Relaxed structures: amorphous SiO2/HfO2 with an oxide layer of 75% Tb and 25% Sr

Each slab has the added oxide between SiO2 below and HfO2 above. Learned potentials melted, quenched and relaxed it. DFT then relaxed only its middle, for up to 12 steps.

A slab (Hf24O107Si24Sr2Tb6), relaxed in r2SCAN:
163
Lattice="10.5 0 0 0 10.5 0 0 0 29" pbc="T T F"
O 7.79 6.24 5.142
O 10.41 6.859 5.132
O 4.939 6.402 5.194
O 6.233 4.165 5.367
O 9.533 4.225 5.472
O 2.525 7.428 5.517
O 0.733 9.463 5.503
O 2.498 0.951 5.682
Si 6.339 5.727 5.697
Si 9.263 5.832 5.724
O 10.414 1.648 5.788
O 7.831 2.153 5.764
O 5.089 1.95 5.926
Si 0.988 7.881 5.852
Si 1.001 0.464 6.13
Si 6.422 2.822 6.234
Si 9.294 2.764 6.198
Si 3.802 6.824 6.309
Si 3.625 1.691 6.593
O 2.949 3.075 7.08
O 3.467 5.588 7.342
O 6.349 5.993 7.304
O 9.305 6.053 7.349
O 4.55 7.909 7.274
O 0.857 7.606 7.455
O 0.977 0.293 7.736
O 1.061 4.887 7.691
O 3.947 0.714 7.827
O 9.174 3.035 7.821
O 6.599 3.22 7.821
O 7.126 8.416 7.779
Si 2.572 4.368 7.954
Si 5.906 7.375 8.009
Si 0.24 6.236 8.085
O 9.079 9.995 8.467
O 6.504 0.295 8.572
Si 7.905 3.385 8.799
Si 7.565 9.588 8.798
Si 4.893 0.206 9.037
Si 0.092 10.367 9.03
O 5.704 6.786 9.523
O 2.682 4.389 9.554
O 7.662 4.864 9.572
O 4.335 9.332 9.644
O 0.635 6.29 9.672
O 0.914 9.266 9.82
O 10.365 1.107 10.095
O 8.097 2.423 10.088
O 4.838 1.299 10.236
O 7.501 9.015 10.291
Si 6.515 5.689 10.432
Si 1.643 5.235 10.512
Tb 2.617 8.304 10.518
Si 9.184 1.682 11.017
O 5.523 4.54 11.032
O 0.758 4.125 11.229
O 2.484 6.224 11.458
O 6.893 6.591 11.749
Si 8.175 9.352 11.707
O 8.343 0.503 11.812
Si 4.718 1.437 11.809
O 9.557 8.695 12.034
O 3.783 2.761 12.088
O 9.706 2.477 12.345
Si 5.159 3.674 12.336
O 6.061 2.234 12.444
O 4.386 0.085 12.585
Si 10.492 3.939 12.652
O 2.353 8.935 12.751
O 7.042 9.051 12.835
O 9.457 5.082 12.94
O 4.729 7.901 12.878
Si 6.375 7.547 12.983
Si 3.851 9.244 13.323
O 5.029 4.467 13.699
O 1.11 3.809 13.837
Tb 0.194 9.168 13.79
Sr 3.023 5.786 13.858
Tb 7.957 1.425 14.073
O 6.769 6.929 14.372
O 7.752 3.42 14.552
Tb 8.406 5.516 14.777
O 9.956 7.344 14.817
O 3.894 9.42 14.913
O 9.705 0.265 15.067
O 6.332 1.22 15.45
Tb 5.753 3.335 15.579
O 1.146 9.164 15.773
Tb 1.454 3.428 15.965
O 2.383 6.929 16.054
O 3.475 4.21 16.229
O 6.924 4.985 16.503
O 10.397 5.155 16.456
Hf 0.358 7.28 16.518
Hf 3.095 8.674 16.571
Sr 6.803 10.006 17.043
Hf 0 0.017 17.054
O 1.285 1.557 17.094
O 9.365 8.483 17.49
O 8.751 0.726 17.619
O 4.831 8.539 17.613
O 5.325 3.247 17.935
O 1.705 9.098 18.032
O 8.733 3.354 18.059
O 1.673 3.93 18.2
Hf 3.672 4.668 18.245
Hf 7.003 4.564 18.383
Hf 10.21 4.694 18.499
O 0.365 6.615 18.665
O 3.119 6.535 18.83
O 5.452 5.74 18.911
O 8.484 5.825 19.014
O 6.748 0.835 19.248
O 3.427 1.1 19.164
O 0.064 0.918 19.336
Hf 1.685 2.066 19.337
Hf 8.633 1.777 19.351
Hf 5.062 7.638 19.388
Hf 8.886 7.75 19.35
Hf 5.168 1.98 19.567
Hf 1.77 7.861 19.58
O 6.99 8.381 19.704
O 6.973 3.295 20.033
O 10.488 3.439 20.032
O 3.558 3.557 19.958
O 3.533 8.744 20.091
O 10.452 8.713 20.094
O 1.735 2.201 21.64
O 5.233 2.2 21.64
O 8.734 2.2 21.642
O 1.732 7.45 21.642
O 5.234 7.45 21.644
O 8.734 7.45 21.644
O 1.737 4.726 21.834
O 5.234 4.725 21.837
O 8.735 4.724 21.84
O 1.735 9.976 21.837
O 5.237 9.975 21.836
O 8.734 9.974 21.841
Hf 3.485 3.611 22.125
Hf 6.983 3.612 22.125
Hf 10.486 3.612 22.125
Hf 3.484 8.862 22.125
Hf 6.984 8.861 22.13
Hf 10.485 8.861 22.128
Hf 1.736 0.948 23.224
Hf 5.235 0.946 23.224
Hf 8.735 0.947 23.225
Hf 1.736 6.196 23.224
Hf 5.234 6.196 23.226
Hf 8.736 6.196 23.226
O 3.484 2.239 23.597
O 6.981 2.238 23.596
O 10.485 2.238 23.595
O 10.488 5.046 23.65
O 3.481 7.489 23.596
O 6.984 7.489 23.601
O 10.485 7.486 23.599
O 3.485 5.048 23.653
O 6.983 5.05 23.65
O 3.486 10.299 23.65
O 6.984 10.299 23.655
O 10.485 10.299 23.651

A slab (Hf24O107Si24Sr2Tb6), relaxed in r2SCAN:
163
Lattice="10.5 0 0 0 10.5 0 0 0 29" pbc="T T F"
O 7.074 5.351 5.187
O 8.519 3.264 5.258
O 4.987 6.878 5.347
O 9.658 9.838 5.378
O 0.181 1.954 5.526
O 0.359 4.674 5.539
O 10.15 7.222 5.55
O 5.812 2.971 5.625
O 2.232 6.563 5.617
O 7.643 7.976 5.628
O 3.707 4.437 5.662
Si 6.57 6.749 5.837
Si 9.993 3.36 5.949
Si 7.146 3.866 5.856
Si 3.713 6.039 6.01
Si 0.732 6.16 6.118
Si 9.18 8.419 6.054
Si 0.029 0.477 6.178
O 3.584 1.677 6.27
Si 4.358 3.107 6.359
O 1.559 10.446 6.386
Si 2.772 0.63 7.229
O 6.54 6.491 7.426
O 7.267 3.893 7.48
O 9.779 0.637 7.622
O 9.819 3.483 7.561
O 3.912 6.239 7.614
O 0.684 6.24 7.748
O 9.44 8.628 7.673
O 3.672 9.899 7.83
O 4.418 3.445 7.929
Si 8.556 4.02 8.435
Si 5.299 6.483 8.438
O 2.139 1.494 8.457
Si 9.726 9.904 8.699
O 8.817 5.601 8.758
Si 10.389 5.885 9.111
O 5.276 8.007 9.054
Si 4.326 9.323 9.217
O 0.706 9.947 9.36
Si 4.756 3.825 9.455
O 5.487 5.303 9.52
Si 1.361 0.884 9.772
O 8.574 3.217 9.82
O 0.395 4.518 9.84
O 8.654 10.019 9.867
O 5.067 0.025 10.003
O 5.685 2.633 9.981
O 0.31 1.951 10.242
O 0.054 7.043 10.233
O 3.163 8.706 10.184
O 3.437 3.999 10.387
Si 10.036 3.319 10.564
Si 5.595 1.31 10.921
O 2.192 0.444 11.14
O 7.091 0.936 11.364
Si 8.226 10.319 11.41
Si 2.555 9.356 11.534
O 2.109 5.995 11.565
Si 0.811 6.945 11.676
Si 3.139 4.746 11.8
O 1.247 8.498 12.003
O 9.881 3.553 12.102
O 7.765 8.951 12.124
O 4.748 1.637 12.215
O 9.448 0.5 12.28
O 4.445 5.408 12.522
Sr 5.415 7.733 12.682
O 3.588 9.465 12.737
O 2.536 3.715 12.916
O 10.375 6.499 12.918
Tb 3.04 1.253 13.386
Si 9.686 1.071 13.791
Tb 8.998 8.104 13.753
Tb 0.25 4.178 13.889
O 0.713 1.624 14.033
O 8.755 2.253 14.402
O 7.104 7.478 14.45
Tb 4.077 4.723 14.589
O 9.381 10.223 14.689
O 1.983 5.446 15.004
O 4.47 6.943 15.126
O 9.019 4.877 15.192
O 2.509 10.427 15.205
O 3.495 2.504 15.326
O 6.045 3.407 15.95
Sr 2.266 8.111 15.883
O 9.555 7.983 16.018
Hf 1.606 1.385 16.148
Hf 8.038 3.138 16.064
O 0.887 3.391 16.124
Hf 6.076 7.566 16.178
Si 1.716 4.747 16.47
Hf 8.926 9.919 16.717
Hf 9.135 6.136 16.783
O 6.906 9.349 16.78
O 3.187 4.515 17.138
O 0.431 0.214 17.247
O 8.469 1.407 17.206
Hf 4.464 2.795 17.172
O 7.091 6.223 17.186
O 0.866 5.86 17.287
O 8.794 4.227 17.587
O 2.81 1.478 17.786
O 4.933 7.591 17.983
O 5.518 1.367 18.176
O 2.102 8.598 18.433
O 5.389 3.911 18.727
O 9.366 6.633 18.743
O 9.033 9.518 18.681
Tb 5.711 9.645 18.856
Hf 2.073 10.459 19.035
O 10.389 2.714 19.207
Hf 5.771 6.102 19.207
Hf 9.221 1.18 19.344
Tb 2.103 6.509 19.301
Hf 9.308 4.369 19.497
O 6.886 7.92 19.683
Hf 6.09 2.34 19.808
O 7.928 2.8 19.75
Hf 8.757 7.997 19.927
O 7.247 0.369 20.043
O 3.982 5.727 20.012
O 3.865 10.397 19.963
O 0.382 0.104 20.086
O 0.481 5.311 20.136
O 7.456 5.337 20.088
O 2.154 1.492 21.674
O 5.659 1.489 21.674
O 9.156 1.492 21.677
O 2.153 6.743 21.675
O 5.658 6.739 21.671
O 9.159 6.74 21.671
O 2.157 4.213 21.87
O 5.657 4.212 21.864
O 9.158 4.212 21.872
O 2.156 9.464 21.873
O 5.658 9.461 21.867
O 9.156 9.463 21.867
Hf 0.405 0.079 22.159
Hf 3.908 0.076 22.156
Hf 7.407 0.078 22.158
Hf 0.407 5.328 22.159
Hf 3.907 5.327 22.155
Hf 7.408 5.326 22.154
Hf 2.157 2.74 23.259
Hf 5.657 2.741 23.257
Hf 9.156 2.741 23.263
Hf 2.156 7.991 23.261
Hf 5.657 7.989 23.257
Hf 9.156 7.99 23.257
O 0.406 1.446 23.634
O 3.906 1.444 23.628
O 7.407 1.446 23.633
O 0.405 6.696 23.634
O 3.909 6.693 23.629
O 7.408 6.695 23.627
O 0.407 3.889 23.687
O 3.908 3.886 23.682
O 7.403 3.889 23.684
O 0.404 9.138 23.685
O 3.908 9.136 23.683
O 7.406 9.137 23.684

A slab (Hf24O107Si24Sr2Tb6), relaxed in r2SCAN:
163
Lattice="10.5 0 0 0 10.5 0 0 0 29" pbc="T T F"
O 1.726 0.815 5.253
O 8.563 4.352 5.306
O 8.873 7.211 5.386
O 9.904 9.843 5.374
O 4.494 1.259 5.451
O 7.326 1.817 5.576
O 9.898 2.016 5.611
O 2.766 3.223 5.634
Si 0.227 0.651 5.915
Si 2.967 1.622 5.945
O 5.592 3.574 5.858
O 6.58 5.995 5.915
Si 8.563 2.838 5.992
Si 8.208 5.837 5.962
Si 5.797 2.002 6.119
O 1.761 5.754 6.138
Si 9.53 8.482 6.201
Si 2.728 4.519 6.587
Si 5.654 4.928 6.723
O 4.114 5.325 6.849
O 0.451 7.987 6.755
Si 1.43 6.865 7.29
O 8.553 8.902 7.415
O 0.432 0.506 7.53
O 2.876 1.287 7.539
O 8.64 5.703 7.533
O 8.455 3.114 7.606
O 5.712 1.647 7.69
O 4.44 9.682 7.758
O 2.737 7.598 7.92
O 2.188 3.916 8.003
O 6.353 4.644 8.169
Si 7.969 4.474 8.38
Si 5.341 0.292 8.537
Si 1.719 0.686 8.514
O 0.811 6.047 8.541
Si 3.439 8.79 8.674
O 6.681 10.021 8.832
Si 8.082 9.222 8.912
O 2.259 9.792 9.155
Si 1.748 4.918 9.257
O 9.158 10.207 9.56
O 1.152 1.608 9.655
O 7.752 7.888 9.788
O 4.303 8.02 9.798
O 8.483 4.329 9.921
O 4.627 0.63 9.954
Tb 9.595 1.728 9.985
O 2.957 5.658 10.023
O 0.878 4.116 10.341
Si 4.2 6.58 10.584
O 5.443 5.641 10.752
Si 7.641 7.8 11.399
Si 4.335 0.747 11.542
Si 8.389 4.775 11.565
O 2.842 1.376 11.727
O 8.503 0.974 11.796
O 8.009 6.309 11.883
Si 0.846 4.003 11.989
O 6.253 8.307 12.043
O 8.87 8.689 11.996
O 0.453 10.395 11.964
O 3.847 7.152 12.115
O 5.377 1.744 12.204
O 0.47 2.401 12.247
O 7.41 3.754 12.242
O 9.884 4.733 12.275
Si 9.357 10.2 12.324
Sr 4.542 4.068 12.361
O 4.193 9.844 12.409
Si 1.446 1.098 12.502
Si 4.779 8.325 12.746
O 2.123 4.443 12.764
Tb 7.207 1.964 13.476
O 9.197 10.294 13.931
O 1.834 0.764 14.047
O 4.669 8.223 14.353
O 6.076 0.301 14.502
O 5.851 3.416 14.547
Sr 9.323 6.765 14.618
O 7.315 7.936 14.731
Tb 3.889 10.391 14.926
Hf 7.587 9.819 15.307
Tb 0.356 10.366 15.581
Tb 5.93 6.592 15.687
O 8.473 1.276 15.845
O 7.843 5.354 15.863
O 2.223 9.137 15.892
Si 5.248 3.243 16.009
O 4.101 2.078 16.09
O 9.363 8.878 16.123
O 4.508 4.649 16.406
O 6.428 3.047 17.232
O 6.856 9.753 17.193
O 4.35 7.046 17.339
O 3.948 10.376 17.408
O 1.209 0.613 17.466
O 9.489 3.532 17.541
O 2.039 3.538 17.634
O 1.806 6.798 17.584
O 9.608 6.834 17.595
O 6.988 6.974 17.66
Hf 3 8.568 17.701
Hf 2.934 1.664 17.818
Hf 8.409 1.846 17.756
Hf 3.123 5.293 17.841
Hf 8.407 5.278 17.767
Hf 8.468 8.572 18.003
O 9.141 0.012 18.126
Tb 5.66 10.415 18.994
O 4.475 1.998 19.051
Hf 0.506 3.51 19.145
Hf 5.817 3.438 19.239
O 4.629 5.148 19.183
Hf 0.502 6.898 19.166
Hf 5.674 7.034 19.186
Hf 0.328 0.06 19.251
O 4.476 8.582 19.306
O 9.861 1.891 19.419
O 9.92 5.184 19.426
O 1.852 8.834 19.381
O 7.137 1.807 19.474
O 7.192 5.056 19.478
O 9.895 8.604 19.46
O 1.901 1.675 19.643
O 1.972 5.231 19.62
O 7.121 8.611 19.642
O 0.791 3.449 21.263
O 6.041 3.449 21.269
O 0.789 6.951 21.265
O 6.038 6.952 21.27
O 0.788 10.449 21.264
O 6.037 10.45 21.27
O 3.32 3.45 21.463
O 8.568 3.451 21.466
O 3.317 6.95 21.463
O 8.566 6.953 21.467
O 3.316 10.451 21.464
O 8.566 10.451 21.467
Hf 2.205 1.701 21.747
Hf 2.207 5.199 21.748
Hf 2.204 8.7 21.748
Hf 7.455 1.702 21.755
Hf 7.456 5.201 21.753
Hf 7.453 8.702 21.756
Hf 4.791 3.449 22.853
Hf 10.043 3.45 22.851
Hf 4.789 6.949 22.854
Hf 10.042 6.951 22.851
Hf 4.788 10.45 22.854
Hf 10.042 10.45 22.851
O 0.837 1.701 23.219
O 6.086 1.7 23.226
O 0.838 5.198 23.219
O 6.086 5.2 23.224
O 0.837 8.701 23.222
O 6.085 8.7 23.229
O 3.644 1.701 23.276
O 8.896 1.701 23.28
O 3.645 5.2 23.277
O 8.898 5.203 23.279
O 3.644 8.7 23.276
O 8.897 8.702 23.28

A slab (Hf24O107Si24Sr2Tb6), relaxed in r2SCAN:
163
Lattice="10.5 0 0 0 10.5 0 0 0 29" pbc="T T F"
O 9.453 1.031 5.265
O 2.692 1.472 5.277
O 0.976 9.902 5.257
O 3.424 9.337 5.45
O 3.265 4.152 5.5
O 4.354 6.725 5.523
O 9.105 8.671 5.464
O 8.498 3.562 5.646
Si 9.963 10.041 5.776
O 0.69 3.065 5.895
O 5.934 4.643 5.935
Si 2.359 10.477 5.872
Si 2.338 2.895 6.027
O 8.193 6.123 5.99
Si 9.647 2.476 6.06
Si 4.397 5.188 6.138
Si 4.208 8.184 6.27
Si 7.524 4.675 6.375
O 5.645 8.907 6.548
Si 8.807 7.499 6.597
O 9.979 10.101 7.398
O 2.252 0.192 7.504
O 10.143 7.243 7.46
O 9.347 2.107 7.623
O 2.799 2.696 7.584
O 3.351 7.867 7.623
O 3.961 5.355 7.706
O 7.769 8.031 7.704
Si 6.704 9.219 7.734
O 7.481 0.161 7.75
O 7.533 4.379 7.961
Si 9.003 0.622 8.18
Si 2.952 1.328 8.449
Si 3.072 6.487 8.459
O 1.5 6.109 8.592
O 4.458 0.77 8.712
Si 0.008 6.723 8.943
O 5.992 9.249 9.207
Si 7.937 4.686 9.484
O 9.332 5.638 9.502
Si 5.35 0.098 9.846
O 9.034 0.79 9.774
O 3.971 6.603 9.831
O 2.269 1.558 9.877
O 0.175 8.01 9.922
O 6.639 5.431 10.109
O 6.434 1.232 10.28
O 8.167 3.277 10.348
Si 7.947 1.666 10.62
Si 5.18 5.994 10.78
O 4.533 10.22 11.186
O 4.391 4.676 11.45
Si 0.593 8.381 11.48
O 2.178 8.867 11.585
Tb 2.001 2.218 11.881
O 5.698 6.924 11.93
O 10.145 9.607 12.012
O 8.142 1.022 12.123
O 0.351 6.968 12.196
Si 3.372 9.751 12.241
O 0.11 1.678 12.58
Sr 7.941 6.504 12.696
Si 9.612 0.454 12.785
O 2.823 0.554 13.004
Si 3.945 4.801 13.009
O 2.552 3.979 13.216
O 4.397 8.965 13.313
O 3.439 6.311 13.456
Tb 6.441 10.252 13.599
O 7.519 8.502 13.664
O 5.225 4.365 13.903
Tb 0.983 5.98 13.968
O 5.329 1.699 14.196
O 9.561 5.132 14.199
O 9.068 0.209 14.29
Si 3.93 7.669 14.26
O 10.324 8.041 14.619
O 2.441 8.293 14.569
Si 5.706 3.116 14.845
O 7.337 3.253 15.124
O 4.894 7.369 15.452
Si 1.11 8.347 15.523
Sr 3.199 1.036 15.593
Tb 8.364 8.503 15.638
O 7.657 6.429 15.784
O 6.802 10.247 15.816
Hf 8.665 4.718 15.898
Tb 8.404 1.421 15.984
O 9.988 3.067 16.178
O 1.24 6.81 16.182
O 1.103 9.832 16.159
O 4.973 3.267 16.275
Tb 5.932 6.585 17.265
O 9.717 5.167 17.647
O 4.511 1.047 17.694
O 7.25 4.502 17.681
O 9.886 8.3 17.721
O 9.71 1.044 17.753
O 1.793 1.401 17.794
O 7.277 8.456 17.769
O 7.096 1.445 17.921
Hf 0.467 3.022 17.935
O 1.73 4.67 17.931
O 4.732 8.257 18.15
O 1.87 8.355 18.133
Hf 5.752 3.125 18.166
Hf 0.728 6.574 18.179
Hf 0.583 10.021 18.194
Hf 5.876 10.019 18.16
O 4.709 5.07 18.381
Hf 3.221 1.274 19.358
Hf 8.473 1.289 19.438
O 9.605 3.082 19.384
Hf 3.109 4.61 19.432
Hf 8.429 4.892 19.37
Hf 8.536 8.247 19.375
Hf 3.283 8.471 19.472
O 4.366 2.917 19.602
O 9.793 6.583 19.687
O 9.647 10.003 19.693
O 4.446 10.147 19.741
O 2.228 6.506 19.8
O 7.194 6.531 19.772
O 1.893 10.133 19.85
O 7.114 10.08 19.819
O 1.848 2.969 19.873
O 7.12 3.113 19.891
O 3.06 1.3 21.532
O 8.311 1.299 21.533
O 3.06 4.793 21.53
O 8.309 4.796 21.534
O 3.058 8.299 21.527
O 8.307 8.297 21.532
O 0.532 1.302 21.728
O 5.782 1.295 21.721
O 0.53 4.798 21.726
O 5.781 4.792 21.726
O 0.53 8.299 21.727
O 5.78 8.293 21.724
Hf 6.899 3.044 22.014
Hf 1.649 3.05 22.016
Hf 1.644 6.547 22.011
Hf 6.895 6.543 22.015
Hf 1.646 10.05 22.014
Hf 6.897 10.045 22.014
Hf 4.314 1.293 23.115
Hf 9.563 1.299 23.119
Hf 4.311 4.791 23.115
Hf 9.562 4.796 23.118
Hf 4.309 8.293 23.112
Hf 9.559 8.296 23.117
O 0.211 3.05 23.544
O 3.019 3.048 23.491
O 5.461 3.04 23.54
O 8.268 3.047 23.491
O 0.207 6.546 23.54
O 3.015 6.548 23.483
O 5.456 6.542 23.539
O 8.264 6.55 23.49
O 0.207 10.049 23.539
O 3.016 10.045 23.487
O 5.458 10.044 23.537
O 8.265 10.047 23.489

A slab (Hf24O107Si24Sr2Tb6), relaxed in r2SCAN:
163
Lattice="10.5 0 0 0 10.5 0 0 0 29" pbc="T T F"
O 9.097 1.572 5.174
O 8.231 4.339 5.262
O 7.171 6.848 5.264
O 8.261 9.441 5.319
O 0.413 10.182 5.563
Si 9.341 0.075 5.825
O 5.529 4.785 5.934
Si 7.1 5.345 5.944
O 3.192 10.084 5.915
Si 8.939 3.014 5.966
Si 7.196 8.347 5.952
O 5.653 8.899 5.97
O 5.599 0.946 6.148
O 2.897 3.779 6.387
O 10.487 3.394 6.477
Si 4.717 10.113 6.535
Si 1.708 10.411 6.547
O 1.726 1.472 6.985
O 7.702 2.66 6.989
Si 4.393 4.19 6.993
Si 1.526 3.075 7.051
Si 6.295 1.896 7.286
O 9.164 0.213 7.443
O 7.541 5.536 7.504
O 7.702 8.119 7.481
O 5.116 2.912 7.689
O 1.435 9.415 7.803
O 4.487 10.1 8.144
O 4.138 5.215 8.226
Si 7.386 6.855 8.448
O 6.744 0.899 8.478
O 1.603 3.578 8.584
Si 8.28 0.438 8.763
O 5.848 6.997 8.947
Si 1.338 9.685 9.407
O 8.947 1.738 9.468
Si 4.856 5.855 9.503
O 0.921 0.74 9.568
O 8.474 6.817 9.638
O 10.325 5.034 9.703
O 8.324 9.678 9.716
Si 4.279 10.116 9.775
Si 1.011 3.987 10.046
O 2.788 9.438 10.054
O 4.397 1.088 10.339
O 0.211 8.85 10.254
Si 10.23 1.444 10.391
O 5.75 4.772 10.398
O 3.956 6.681 10.57
O 5.241 9.064 10.605
Si 9.395 5.938 10.655
O 0.26 2.832 10.875
Si 9.332 9.443 10.977
O 2.052 4.379 11.247
Si 4.84 7.771 11.491
O 9.73 0.444 11.553
O 8.191 5.272 11.625
Si 6.549 5.286 11.773
O 10.364 6.59 11.759
Tb 4.887 2.447 11.916
O 6.175 6.877 11.989
O 8.393 8.834 12.085
O 4 8.063 12.8
Si 1.93 3.839 12.877
O 6.082 4.329 12.954
Tb 1.92 7.331 13.01
O 3.067 2.698 13.065
Tb 8.925 7.195 13.348
O 0.346 8.911 13.343
O 5.457 1.141 13.395
O 0.466 3.352 13.395
O 2.276 5.187 13.694
Sr 7.73 0.324 13.751
O 8.38 2.764 14.114
O 10.263 0.931 14.239
Si 9.949 2.572 14.419
Si 0.634 10.055 14.463
O 2.256 10.252 14.597
O 7.935 8.653 14.935
Tb 3.884 1.307 15.007
O 2.577 7.393 15.048
Sr 5.423 7.674 15.081
O 9.978 6.961 15.193
Tb 6.798 4.172 15.278
O 7.582 6.27 15.511
O 10.189 3.015 15.94
Si 8.641 7.502 15.938
O 0.343 9.485 15.948
O 5.577 2.47 15.997
O 2.463 2.709 15.991
Tb 2.735 5.177 15.951
O 4.941 5.422 15.966
Hf 2.496 8.867 16.329
O 4.413 9.731 16.271
Hf 0.979 2.446 17.324
O 3.578 7.154 17.425
O 8.878 8.122 17.42
O 1.834 0.394 17.567
O 6.876 4.342 17.681
O 1.47 4.42 17.69
O 6.231 7.837 17.787
O 1.328 8.081 17.779
O 6.907 0.792 17.87
O 9.861 0.976 17.926
Hf 5.645 2.603 17.988
Hf 10.423 9.561 18.038
Hf 5.199 5.973 18.092
Hf 5.457 9.796 18.16
O 4.21 4.03 18.27
O 4.385 1.139 18.539
O 3.768 9.289 19.184
Hf 8.297 1.075 19.339
O 8.989 6.17 19.306
Hf 2.536 7.623 19.333
Hf 7.826 7.797 19.287
Hf 2.663 0.546 19.383
O 9.223 2.888 19.385
Hf 2.518 4.47 19.387
Hf 8.055 4.47 19.409
O 1.777 2.467 19.503
O 8.99 9.567 19.488
O 3.853 6.079 19.634
O 6.654 2.6 19.805
O 6.487 6.056 19.776
O 1.235 9.566 19.825
O 1.322 6.052 19.877
O 6.456 9.463 19.857
O 2.464 0.804 21.465
O 7.716 0.811 21.472
O 2.466 4.308 21.466
O 7.716 4.302 21.472
O 2.466 7.806 21.47
O 7.715 7.806 21.471
O 5.188 0.807 21.661
O 10.437 0.805 21.661
O 5.188 4.305 21.665
O 10.438 4.307 21.663
O 5.189 7.805 21.666
O 10.437 7.806 21.664
Hf 1.052 2.556 21.947
Hf 6.306 2.556 21.957
Hf 1.054 6.057 21.953
Hf 6.303 6.055 21.955
Hf 1.053 9.556 21.951
Hf 6.303 9.557 21.952
Hf 3.716 0.804 23.051
Hf 8.969 0.805 23.055
Hf 3.716 4.304 23.053
Hf 8.969 4.305 23.056
Hf 3.717 7.804 23.054
Hf 8.968 7.805 23.055
O 2.422 2.557 23.42
O 7.673 2.559 23.435
O 2.422 6.056 23.428
O 7.673 6.057 23.428
O 2.422 9.56 23.426
O 7.673 9.559 23.426
O 4.864 2.553 23.479
O 10.117 2.555 23.476
O 4.864 6.054 23.479
O 10.115 6.056 23.479
O 4.863 9.555 23.476
O 10.115 9.556 23.479

A slab (Hf24O107Si24Sr2Tb6), relaxed in r2SCAN:
163
Lattice="10.5 0 0 0 10.5 0 0 0 29" pbc="T T F"
O 8.393 4.509 5.133
O 8.244 7.063 5.122
O 7.973 9.884 5.207
O 0.347 5.81 5.344
O 7.394 2.097 5.475
O 5.726 4.216 5.607
O 3.001 4.612 5.636
Si 9.213 5.822 5.659
O 9.852 1.128 5.811
Si 7.237 3.66 5.911
Si 8.248 0.815 5.983
Si 8.273 8.459 5.964
O 0.649 3.451 6.054
Si 1.443 4.853 6.147
O 4.195 2.248 6.244
Si 4.308 3.884 6.331
O 9.821 8.393 6.401
Si 0.405 1.994 6.691
O 1.873 1.411 6.942
O 1.326 9.439 7.211
Si 3.43 1.327 7.331
O 9.158 5.789 7.286
O 7.431 8.527 7.379
O 3.8 10.243 7.436
O 7.784 0.582 7.537
O 7.485 3.846 7.524
O 1.698 5.361 7.678
Si 0.031 8.687 7.803
O 4.382 4.26 7.935
O 3.086 7.684 7.998
O 10.147 2.132 8.086
Si 2.68 9.255 8.058
Si 8.338 4.94 8.382
Si 7.905 9.722 8.418
Si 1.965 6.646 8.617
O 0.535 7.417 8.674
O 9.495 9.501 8.747
O 3.798 1.893 8.803
Si 3.951 3.438 9.246
O 9.364 4.132 9.392
O 7.526 5.946 9.358
Si 9.825 2.569 9.613
O 2.411 9.512 9.634
O 7.056 9.798 9.774
O 2.596 3.962 9.951
O 2.352 6.4 10.122
O 8.609 1.672 10.187
O 5.146 3.596 10.31
O 0.576 2.253 10.654
O 6.028 7.635 10.651
Si 7.195 6.512 10.836
Si 6.176 9.239 11.007
Si 2.458 5.116 11.11
Si 3.026 9.53 11.111
O 4.652 9.884 11.051
O 2.45 0.428 11.712
O 6.446 1.388 11.681
Si 7.957 1.867 11.683
Si 5.166 4.439 11.68
O 6.499 5.339 11.748
O 3.899 5.43 11.832
Si 1.528 1.815 11.902
O 8.361 6.882 11.893
O 2.957 8.279 12.116
O 8.425 3.328 12.151
O 1.3 5.414 12.191
O 2.712 2.819 12.27
O 0.283 8.693 12.268
O 6.734 9.217 12.518
Tb 4.512 1.417 12.577
O 8.724 0.825 12.76
O 5.184 3.491 12.923
Hf 1.333 7.239 13.026
Tb 8.857 8.678 13.203
O 0.724 1.435 13.267
Tb 8.112 4.94 13.466
Sr 4.875 7.901 13.703
Si 9.77 1.236 13.945
O 10.226 6.981 14.341
O 7.151 3.35 14.63
O 3.827 9.982 14.552
O 6.213 5.852 14.659
O 4.723 1.795 14.765
O 2.535 7.303 14.774
O 9.733 10.309 14.794
O 9.538 2.446 14.971
Tb 5.084 3.914 15.046
O 7.961 7.904 15.457
Si 4.51 0.479 15.618
O 8.63 5.182 15.841
Sr 1.494 10.075 15.882
Hf 8.145 3.178 16.291
Hf 9.964 6.728 16.317
O 5.112 7.721 16.331
O 5.893 10.374 16.286
Hf 6.825 6.541 16.419
Tb 8.202 9.933 16.414
Hf 3.096 6.899 16.612
O 4.035 5.134 16.772
O 3.478 0.773 16.861
O 6.119 3.189 16.925
O 1.205 6.013 17.105
O 8.519 1.397 17.285
O 9.98 8.591 17.251
O 2.605 8.603 17.57
O 0.93 1.261 17.696
O 8.52 6.608 17.864
Hf 5.33 9.113 17.911
O 8.986 3.716 18.305
O 6.423 5.561 18.329
O 7.266 8.961 18.273
Hf 5.087 4.02 18.358
Hf 2.707 1.244 18.709
O 3.185 3.204 18.729
Hf 9.825 1.716 18.775
O 4.559 7.598 18.879
Tb 1.481 4.863 19.113
Hf 9.038 8.211 19.098
O 4.283 10.285 19.166
Hf 8.198 5.161 19.445
O 9.517 10.314 19.468
Hf 2.943 8.62 19.621
O 6.074 3.168 19.725
O 10.033 6.249 19.721
O 0.704 2.889 19.798
O 1.723 10.269 19.82
O 2.031 6.9 19.982
O 7.576 7.326 20.621
O 9.851 8.406 21.002
O 9.152 4.268 21.084
O 4.153 4.807 21.248
Hf 0.078 10.337 21.322
O 4.171 1.428 21.407
O 6.784 1.426 21.357
O 9.491 1.53 21.385
O 6.681 4.873 21.366
O 4.221 8.277 21.372
O 1.399 4.9 21.59
Hf 0.73 6.896 21.573
Hf 5.661 3.154 21.743
Hf 5.767 6.687 21.773
O 1.471 1.241 21.915
Hf 0.329 3.098 21.85
O 1.493 8.845 22.12
Hf 5.568 10.367 22.086
Hf 8.342 8.109 22.445
O 6.366 8.636 22.575
Hf 8.253 4.801 22.769
O 9.646 6.533 22.781
Hf 8.121 1.487 22.922
Hf 2.947 4.903 22.893
O 9.081 10.008 22.884
Hf 3.187 8.25 23.03
Hf 3.046 1.623 23.054
O 4.294 3.224 23.284
O 7.015 3.24 23.252
O 4.372 6.515 23.292
O 7.216 6.475 23.271
O 1.917 6.659 23.334
O 9.49 3.157 23.403
O 1.816 3.233 23.456
O 3.748 10.205 23.479
O 6.505 0.544 23.661
